Relaxed structures: Li2MgCl2Br2

In Li2MgCl2Br2, every Mg atom was replaced by Ca, Zn or Cd. Each began in the structure of Li2MgCl2Br2, and the atoms and the lattice relaxed within its symmetry.

Li2MgCl2Br2 (Cmmm), relaxed in r2SCAN+D4 (our DFT code):
{"group": "Cmmm", "cell": {"a": 7.361, "b": 10.793, "c": 3.725}, "sites": [["Br", "4g", 0.2463, 0, 0], ["Cl", "4j", 0, 0.2677, 0.5], ["Li", "4e", 0.25, 0.25, 0], ["Mg", "2c", 0, 0.5, 0.5]]}

Li2MgCl2Br2 (Cmmm), relaxed in MS1 (VASP):
{"group": "Cmmm", "cell": {"a": 7.467, "b": 10.864, "c": 3.764}, "sites": [["Br", "4g", 0.2499, 0.5, 0], ["Cl", "4j", 0, 0.2693, 0.5], ["Li", "4e", 0.25, 0.25, 0], ["Mg", "2c", 0, 0.5, 0.5]]}

Li2MgCl2Br2 (Cmmm), relaxed in PBE0 (VASP):
{"group": "Cmmm", "cell": {"a": 7.416, "b": 10.88, "c": 3.739}, "sites": [["Br", "4g", 0.2489, 0, 0], ["Cl", "4j", 0, 0.2697, 0.5], ["Li", "4e", 0.25, 0.25, 0], ["Mg", "2c", 0, 0.5, 0.5]]}

Li2MgCl2Br2 (Cmmm), relaxed in PBEsol+D3(BJ) (SIESTA):
{"group": "Cmmm", "cell": {"a": 7.201, "b": 10.59, "c": 3.651}, "sites": [["Br", "4g", 0.2387, 0, 0], ["Cl", "4j", 0, 0.263, 0.5], ["Li", "4e", 0.25, 0.25, 0], ["Mg", "2c", 0, 0.5, 0.5]]}

Li2CaCl2Br2 (Cmmm), unstable to distortion according to a learned potential, relaxed in PBEsol (our DFT code):
{"group": "Cmmm", "cell": {"a": 7.527, "b": 11.011, "c": 3.905}, "sites": [["Br", "4g", 0.2327, 0, 0], ["Ca", "2c", 0, 0.5, 0.5], ["Cl", "4j", 0, 0.2567, 0.5], ["Li", "4e", 0.25, 0.25, 0]]}

Li2CaCl2Br2 (Cmmm), unstable to distortion according to a learned potential, relaxed in PBE0 (VASP):
{"group": "Cmmm", "cell": {"a": 7.645, "b": 11.163, "c": 3.976}, "sites": [["Br", "4g", 0.2361, 0, 0], ["Ca", "2c", 0, 0.5, 0.5], ["Cl", "4j", 0, 0.2581, 0.5], ["Li", "4e", 0.25, 0.25, 0]]}

Li2CaCl2Br2 (Cmmm), unstable to distortion according to a learned potential, relaxed in HSE06 (our DFT code):
{"group": "Cmmm", "cell": {"a": 7.656, "b": 11.183, "c": 3.98}, "sites": [["Br", "4g", 0.2367, 0, 0], ["Ca", "2c", 0, 0.5, 0.5], ["Cl", "4j", 0, 0.2586, 0.5], ["Li", "4e", 0.25, 0.25, 0]]}

Li2CaCl2Br2 (Cmmm), unstable to distortion according to a learned potential, relaxed in PBEsol+D3(BJ) (SIESTA):
{"group": "Cmmm", "cell": {"a": 7.395, "b": 10.781, "c": 3.825}, "sites": [["Br", "4g", 0.2271, 0, 0], ["Ca", "2c", 0, 0.5, 0.5], ["Cl", "4j", 0, 0.2522, 0.5], ["Li", "4e", 0.25, 0.25, 0]]}

Li2ZnCl2Br2 (Cmmm), relaxed in PBEsol (our DFT code):
{"group": "Cmmm", "cell": {"a": 7.235, "b": 10.815, "c": 3.635}, "sites": [["Br", "4g", 0.25, 0.5, 0], ["Cl", "4j", 0, 0.2685, 0.5], ["Li", "4e", 0.25, 0.25, 0], ["Zn", "2c", 0, 0.5, 0.5]]}

Li2ZnCl2Br2 (Cmmm), relaxed in PBE0 (VASP):
{"group": "Cmmm", "cell": {"a": 7.334, "b": 10.966, "c": 3.676}, "sites": [["Br", "4g", 0.2476, 0.5, 0], ["Cl", "4j", 0, 0.2695, 0.5], ["Li", "4e", 0.25, 0.25, 0], ["Zn", "2c", 0, 0.5, 0.5]]}

Li2ZnCl2Br2 (Cmmm), relaxed in HSE06 (our DFT code):
{"group": "Cmmm", "cell": {"a": 7.345, "b": 10.983, "c": 3.683}, "sites": [["Br", "4g", 0.2471, 0.5, 0], ["Cl", "4j", 0, 0.2699, 0.5], ["Li", "4e", 0.25, 0.25, 0], ["Zn", "2c", 0, 0.5, 0.5]]}

Li2ZnCl2Br2 (Cmmm), relaxed in PBEsol+D3(BJ) (SIESTA):
{"group": "Cmmm", "cell": {"a": 7.112, "b": 10.572, "c": 3.592}, "sites": [["Br", "4g", 0.2431, 0, 0], ["Cl", "4j", 0, 0.2638, 0.5], ["Li", "4e", 0.25, 0.25, 0], ["Zn", "2c", 0, 0.5, 0.5]]}

Li2CdCl2Br2 (Cmmm), relaxed in PBEsol (our DFT code):
{"group": "Cmmm", "cell": {"a": 7.392, "b": 11.031, "c": 3.772}, "sites": [["Br", "4g", 0.237, 0, 0], ["Cd", "2c", 0, 0.5, 0.5], ["Cl", "4j", 0, 0.2594, 0.5], ["Li", "4e", 0.25, 0.25, 0]]}

Li2CdCl2Br2 (Cmmm), relaxed in r2SCAN+D4 (our DFT code):
{"group": "Cmmm", "cell": {"a": 7.449, "b": 11.054, "c": 3.799}, "sites": [["Br", "4g", 0.2376, 0, 0], ["Cd", "2c", 0, 0.5, 0.5], ["Cl", "4j", 0, 0.2589, 0.5], ["Li", "4e", 0.25, 0.25, 0]]}

Li2CdCl2Br2 (Cmmm), relaxed in MS1 (VASP):
{"group": "Cmmm", "cell": {"a": 7.552, "b": 11.194, "c": 3.837}, "sites": [["Br", "4g", 0.2405, 0, 0], ["Cd", "2c", 0, 0.5, 0.5], ["Cl", "4j", 0, 0.26, 0.5], ["Li", "4e", 0.25, 0.25, 0]]}

Li2CdCl2Br2 (Cmmm), relaxed in PBE0 (VASP):
{"group": "Cmmm", "cell": {"a": 7.499, "b": 11.206, "c": 3.825}, "sites": [["Br", "4g", 0.2401, 0, 0], ["Cd", "2c", 0, 0.5, 0.5], ["Cl", "4j", 0, 0.2612, 0.5], ["Li", "4e", 0.25, 0.25, 0]]}

Li2CdCl2Br2 (Cmmm), relaxed in HSE06 (our DFT code):
{"group": "Cmmm", "cell": {"a": 7.504, "b": 11.223, "c": 3.829}, "sites": [["Br", "4g", 0.2408, 0, 0], ["Cd", "2c", 0, 0.5, 0.5], ["Cl", "4j", 0, 0.2617, 0.5], ["Li", "4e", 0.25, 0.25, 0]]}

Li2CdCl2Br2 (Cmmm), relaxed in PBEsol+D3(BJ) (SIESTA):
{"group": "Cmmm", "cell": {"a": 7.286, "b": 10.77, "c": 3.713}, "sites": [["Br", "4g", 0.2308, 0, 0], ["Cd", "2c", 0, 0.5, 0.5], ["Cl", "4j", 0, 0.2543, 0.5], ["Li", "4e", 0.25, 0.25, 0]]}

Li2CdCl2Br2 (Cmmm), held on the lattice of Li2MgCl2Br2, relaxed in r2SCAN (our DFT code):
{"group": "Cmmm", "cell": {"a": 7.406, "b": 10.86, "c": 3.744}, "sites": [["Br", "4g", 0.2349, 0, 0], ["Cd", "2c", 0, 0.5, 0.5], ["Cl", "4j", 0, 0.2561, 0.5], ["Li", "4e", 0.25, 0.25, 0]]}

Li2CdCl2Br2 (Cmmm), held on the lattice of Li2MgCl2Br2, relaxed in PBEsol (our DFT code):
{"group": "Cmmm", "cell": {"a": 7.328, "b": 10.775, "c": 3.705}, "sites": [["Br", "4g", 0.233, 0, 0], ["Cd", "2c", 0, 0.5, 0.5], ["Cl", "4j", 0, 0.2555, 0.5], ["Li", "4e", 0.25, 0.25, 0]]}

Li2CdCl2Br2 (Cmmm), held on the lattice of Li2MgCl2Br2, relaxed in PBE0 (VASP):
{"group": "Cmmm", "cell": {"a": 7.417, "b": 10.88, "c": 3.739}, "sites": [["Br", "4g", 0.2352, 0, 0], ["Cd", "2c", 0, 0.5, 0.5], ["Cl", "4j", 0, 0.2565, 0.5], ["Li", "4e", 0.25, 0.25, 0]]}

Li2CdCl2Br2 (Cmmm), held on the lattice of Li2MgCl2Br2, relaxed in HSE06 (our DFT code):
{"group": "Cmmm", "cell": {"a": 7.43, "b": 10.897, "c": 3.749}, "sites": [["Br", "4g", 0.2362, 0, 0], ["Cd", "2c", 0, 0.5, 0.5], ["Cl", "4j", 0, 0.2571, 0.5], ["Li", "4e", 0.25, 0.25, 0]]}

Li2CdCl2Br2 (Cmmm), held on the lattice of Li2MgCl2Br2, relaxed in PBEsol+D3(BJ) (SIESTA):
{"group": "Cmmm", "cell": {"a": 7.201, "b": 10.587, "c": 3.652}, "sites": [["Br", "4g", 0.2273, 0, 0], ["Cd", "2c", 0, 0.5, 0.5], ["Cl", "4j", 0, 0.2515, 0.5], ["Li", "4e", 0.25, 0.25, 0]]}
